Relaxed surfaces of HgCd3Se4 (Pmn21)

Miller indices refer to the conventional cell with roughly a = 8.6 Å, b = 7.5 Å, c = 7.1 Å. A slab's termination, or an adsorbate's site, needn't be the most stable one. Unless it was free, the lattice is the bulk crystal's, which may come from another functional.

A (010) slab (12 Cd, 4 Hg and 16 Se atoms), relaxed in r2SCAN+rVV10:
32
Lattice="7.0622 0 0 0 8.6408 0 0 0 26.8666" pbc="T T F"
Se 0.752 4.32 6.933
Se 0.809 0 6.955
Hg 3.098 4.32 7.842
Cd 3.175 0 7.855
Cd 0.132 2.151 8.292
Cd 0.132 6.49 8.292
Se 4.489 2.167 8.494
Se 4.489 6.474 8.494
Se 0.968 2.178 10.84
Se 0.968 6.463 10.84
Cd 3.625 2.167 11.016
Cd 3.625 6.473 11.016
Hg 0.078 0 12.075
Cd 0.079 4.32 12.104
Se 4.472 0 12.253
Se 4.497 4.32 12.254
Se 0.965 0 14.613
Se 0.941 4.32 14.614
Cd 3.61 0 14.763
Hg 3.609 4.32 14.792
Cd 0.094 2.153 15.851
Cd 0.094 6.488 15.851
Se 4.499 2.142 16.027
Se 4.499 6.499 16.027
Se 0.958 2.153 18.373
Se 0.958 6.488 18.373
Cd 3.663 2.17 18.575
Cd 3.663 6.471 18.575
Hg 6.629 0 19.025
Cd 6.706 4.32 19.012
Se 4.283 0 19.934
Se 4.34 4.32 19.912

A (010) slab (12 Cd, 4 Hg and 16 Se atoms), relaxed in r2SCAN+rVV10:
32
Lattice="7.0622 0 0 0 8.6408 0 0 0 26.8772" pbc="T T F"
Se 0.795 2.209 6.93
Se 0.795 6.432 6.93
Cd 3.154 2.141 7.866
Cd 3.154 6.499 7.866
Hg 0.228 0 8.205
Cd 0.107 4.32 8.343
Se 4.485 0 8.506
Se 4.466 4.32 8.477
Se 0.946 0 10.845
Se 0.927 4.32 10.878
Cd 3.593 0 11.018
Hg 3.602 4.32 11.039
Cd 0.086 2.143 12.113
Cd 0.086 6.498 12.113
Se 4.499 2.145 12.262
Se 4.499 6.496 12.262
Se 0.968 2.176 14.616
Se 0.968 6.465 14.616
Cd 3.617 2.178 14.764
Cd 3.617 6.463 14.764
Hg 0.071 0 15.838
Cd 0.061 4.32 15.859
Se 4.458 0 15.999
Se 4.477 4.32 16.032
Se 0.935 0 18.401
Se 0.954 4.32 18.372
Cd 3.638 0 18.534
Hg 3.76 4.32 18.672
Cd 6.685 2.179 19.011
Cd 6.685 6.462 19.011
Se 4.326 2.111 19.947
Se 4.326 6.53 19.947

A (120) slab (18 Cd, 6 Hg and 24 Se atoms), relaxed in r2SCAN+rVV10:
48
Lattice="7.0622 0 0 0 18.834 0 0 0 24.1162" pbc="T T F"
Se 0.883 16.207 7.059
Se 4.421 0.114 7.379
Cd 3.271 16.695 7.839
Se 0.932 4.792 7.863
Cd 6.82 18.297 8.009
Se 4.389 7.667 8.23
Se 0.852 12.254 8.579
Cd 3.3 5.381 8.657
Hg 6.762 6.859 8.717
Cd 0.176 14.735 9.125
Se 4.529 14.848 9.228
Hg 3.178 12.579 9.523
Cd 3.659 0.991 9.725
Se 0.984 0.984 9.762
Cd 0.127 3.488 10.004
Se 4.516 3.5 10.023
Se 0.95 8.421 10.544
Cd 3.619 8.466 10.62
Cd 0.092 10.947 10.696
Se 4.508 10.938 11.06
Se 0.988 15.783 11.456
Cd 3.667 15.836 11.539
Hg 0.128 18.305 11.774
Se 4.493 18.35 11.784
Se 0.962 4.449 12.332
Hg 3.659 4.494 12.342
Cd 0.136 6.962 12.577
Se 4.519 7.015 12.66
Se 0.976 11.86 13.056
Cd 3.623 11.851 13.42
Cd 0.088 14.332 13.496
Se 4.481 14.377 13.572
Se 0.984 0.465 14.093
Cd 3.658 0.477 14.112
Cd 0.128 2.974 14.392
Se 4.515 2.981 14.355
Hg 6.709 10.219 14.593
Se 0.998 7.951 14.888
Cd 3.707 8.063 14.991
Hg 3.231 15.94 15.399
Se 4.383 10.544 15.537
Cd 6.831 17.418 15.459
Se 0.858 15.132 15.886
Cd 3.288 4.502 16.108
Cd 6.802 6.103 16.277
Se 4.463 18.006 16.253
Se 0.89 3.85 16.737
Se 4.415 6.591 17.057

A (110) slab (12 Cd, 4 Hg and 16 Se atoms), relaxed in r2SCAN+rVV10:
32
Lattice="7.0622 0 0 0 11.4338 0 0 0 24.7509" pbc="T T F"
Se 4.346 10.811 7.038
Se 0.93 7.946 7.591
Hg 6.672 10.11 7.739
Cd 3.289 8.776 8.178
Se 4.409 3.401 8.338
Se 0.967 0.714 9.048
Cd 3.652 0.998 9.031
Cd 6.778 2.977 9.159
Cd 0.104 7.324 10.015
Se 4.497 7.331 9.998
Cd 3.647 4.809 10.386
Se 0.977 4.853 10.47
Se 4.523 0.054 11.381
Cd 0.135 11.405 11.457
Se 0.96 8.938 11.94
Hg 3.653 9 11.887
Se 4.491 4.134 12.811
Hg 0.122 4.072 12.864
Cd 3.666 1.668 13.294
Se 0.992 1.585 13.37
Se 4.508 8.219 14.281
Cd 0.116 8.264 14.365
Cd 3.635 5.749 14.736
Se 0.966 5.741 14.753
Cd 3.246 10.095 15.592
Cd 0.121 0.64 15.72
Se 4.498 0.924 15.702
Se 0.878 9.671 16.413
Cd 6.82 4.297 16.573
Hg 3.141 2.963 17.012
Se 4.461 5.126 17.16
Se 0.814 2.261 17.712

A (100) slab (12 Cd, 4 Hg and 16 Se atoms), relaxed in r2SCAN+rVV10 with the first 16 atoms held:
32
Lattice="7.0622 0 0 0 7.4878 0 0 0 29.514" pbc="T T F"
Cd 0.005 2.494 11.524
Se 4.423 2.505 11.51
Se 0.892 4.983 11.536
Cd 3.536 4.993 11.522
Se 0.866 1.246 13.683
Hg 3.534 1.245 13.683
Cd 0.009 6.241 13.683
Se 4.425 6.225 13.683
Cd 0.005 2.494 15.843
Se 0.892 4.983 15.831
Cd 3.536 4.993 15.844
Se 4.423 2.505 15.856
Cd 3.54 1.246 18.004
Se 0.894 1.263 18.004
Hg 0.003 6.243 18.004
Se 4.397 6.242 18.004
Se 4.357 2.37 7.043
Se 0.832 5.11 6.993
Cd 6.767 2.915 7.74
Cd 3.24 4.576 7.735
Cd 3.575 1.277 9.296
Hg 0.072 6.16 9.266
Se 0.898 1.253 9.37
Se 4.417 6.241 9.369
Se 4.409 2.448 20.185
Cd 0.012 2.493 20.19
Se 0.915 4.996 20.173
Cd 3.597 4.971 20.204
Hg 3.164 0.714 21.845
Cd 6.768 6.693 21.756
Se 0.789 1.423 22.467
Se 4.388 6.05 22.472

A (100) slab (24 Cd, 8 Hg and 32 Se atoms), relaxed in r2SCAN+rVV10:
64
Lattice="7.0622 0 0 0 14.9757 0 0 0 31.6869" pbc="T T F"
Se 4.363 9.861 7.103
Se 0.841 12.561 7.063
Cd 3.231 12.04 7.845
Cd 6.745 10.412 7.859
Se 0.844 1.465 9.111
Se 4.318 6.06 9.088
Hg 0.233 13.913 9.233
Cd 3.66 8.59 9.291
Se 0.956 8.742 9.438
Se 4.498 13.711 9.42
Cd 3.212 0.937 9.898
Hg 6.67 6.525 9.903
Cd 0.045 2.424 11.4
Cd 3.568 5.077 11.383
Se 4.451 2.542 11.528
Se 4.49 9.94 11.466
Se 0.952 12.522 11.48
Se 0.918 4.965 11.555
Cd 0.091 10.029 11.61
Cd 3.611 12.433 11.589
Se 0.92 1.267 13.625
Se 4.473 6.2 13.616
Cd 0.074 13.742 13.648
Hg 3.596 1.27 13.72
Cd 0.062 6.223 13.723
Se 0.929 8.725 13.738
Hg 3.603 8.717 13.653
Se 4.485 13.721 13.719
Cd 0.07 2.488 15.803
Cd 3.596 4.991 15.79
Se 4.482 9.996 15.825
Se 0.954 12.474 15.799
Se 4.485 2.502 15.888
Se 0.951 4.98 15.862
Cd 0.065 9.985 15.897
Cd 3.601 12.488 15.884
Se 4.46 6.251 17.949
Cd 3.605 1.234 18.039
Se 0.954 1.254 17.968
Hg 0.072 6.258 18.034
Cd 3.593 8.753 17.964
Hg 0.065 13.706 17.966
Se 0.942 8.776 18.07
Se 4.451 13.709 18.062
Cd 0.08 2.542 20.098
Cd 3.622 4.946 20.077
Se 4.449 10.011 20.132
Se 4.483 2.454 20.206
Se 0.959 5.036 20.221
Se 0.92 12.434 20.159
Cd 0.037 9.899 20.304
Cd 3.576 12.552 20.287
Hg 3.138 8.45 21.784
Cd 6.743 14.038 21.789
Se 4.487 6.234 22.249
Se 0.967 1.265 22.267
Cd 0.129 6.386 22.396
Hg 3.764 1.062 22.454
Se 0.787 8.916 22.598
Se 4.376 13.51 22.576
Cd 6.762 2.936 23.842
Cd 3.213 4.563 23.828
Se 4.372 2.414 24.624
Se 0.832 5.114 24.584
